Relaxed surfaces of NC12 (R-3)

Miller indices refer to the conventional cell with roughly a = 8.8 Å, c = 9.9 Å. A slab's termination, or an adsorbate's site, needn't be the most stable one. Unless it was free, the lattice is the bulk crystal's, which may come from another functional.

A (0001) slab (96 C and 8 N atoms), relaxed in r2SCAN+rVV10:
104
Lattice="8.8086 0 0 4.4043 7.6284 0 0 0 22.9966" pbc="T T F"
N 0 0 6.498
C 5.087 0.199 6.495
C 6.452 0.573 6.494
C 2.729 0.789 6.495
C 4.064 1.179 6.499
C 9.148 1.364 6.494
C 1.675 1.754 6.494
C 6.761 1.969 6.495
C 8.126 2.344 6.492
N 4.404 2.543 6.509
C 5.755 2.93 6.499
C 2.034 3.124 6.495
C 3.394 3.519 6.499
C 8.479 3.709 6.492
C 9.836 4.111 6.492
C 6.093 4.305 6.495
C 7.451 4.683 6.492
C 3.723 4.871 6.495
C 5.086 5.301 6.494
C 10.166 5.488 6.492
C 11.525 5.866 6.492
C 7.781 6.06 6.492
C 9.138 6.463 6.492
C 5.415 6.652 6.494
C 6.775 7.048 6.492
C 11.862 7.241 6.494
N 0 0 9.845
C 1.351 0.387 9.838
C 6.438 0.581 9.836
C 7.797 0.977 9.838
C 4.074 1.166 9.833
C 5.432 1.569 9.833
C 1.688 1.763 9.836
C 3.047 2.14 9.833
C 8.127 2.328 9.835
C 9.49 2.757 9.832
C 5.762 2.946 9.833
C 7.12 3.323 9.83
C 3.376 3.517 9.833
C 4.734 3.92 9.833
C 9.82 4.109 9.828
C 11.179 4.505 9.83
C 7.457 4.698 9.828
N 8.809 5.086 9.823
C 5.087 5.285 9.836
C 6.452 5.66 9.832
C 11.537 5.874 9.835
C 4.064 6.265 9.838
C 9.149 6.45 9.828
C 10.484 6.84 9.832
C 6.761 7.054 9.835
C 8.126 7.429 9.83
C 5.086 0.215 13.162
C 1.358 0.403 13.164
C 2.716 0.78 13.161
C 7.781 0.974 13.164
C 9.138 1.377 13.164
C 5.415 1.566 13.158
C 6.775 1.962 13.161
C 3.053 2.155 13.158
N 4.404 2.543 13.152
C 9.491 2.742 13.166
C 2.047 3.117 13.162
C 7.133 3.332 13.165
C 8.468 3.722 13.168
C 4.744 3.907 13.158
C 6.08 4.297 13.162
C 11.166 4.511 13.165
C 3.722 4.886 13.161
N 8.809 5.086 13.174
C 10.16 5.473 13.168
C 6.438 5.666 13.166
C 7.798 6.062 13.168
C 4.074 6.251 13.164
C 5.432 6.654 13.164
C 10.497 6.848 13.166
C 11.855 7.225 13.164
C 8.127 7.414 13.165
N 0 0 16.488
C 5.087 0.199 16.505
C 6.452 0.574 16.502
C 2.729 0.789 16.503
C 4.064 1.179 16.503
C 9.149 1.363 16.498
C 1.675 1.754 16.502
C 6.761 1.969 16.503
C 8.126 2.343 16.502
N 4.404 2.543 16.498
C 5.755 2.93 16.503
C 2.033 3.123 16.505
C 3.393 3.519 16.503
C 8.479 3.709 16.504
C 9.836 4.111 16.505
C 6.093 4.306 16.505
C 7.451 4.683 16.505
C 3.723 4.871 16.503
C 5.085 5.3 16.502
C 10.166 5.488 16.504
C 11.525 5.866 16.502
C 7.781 6.06 16.504
C 9.139 6.463 16.505
C 5.415 6.652 16.498
C 6.775 7.048 16.502
C 11.862 7.241 16.498
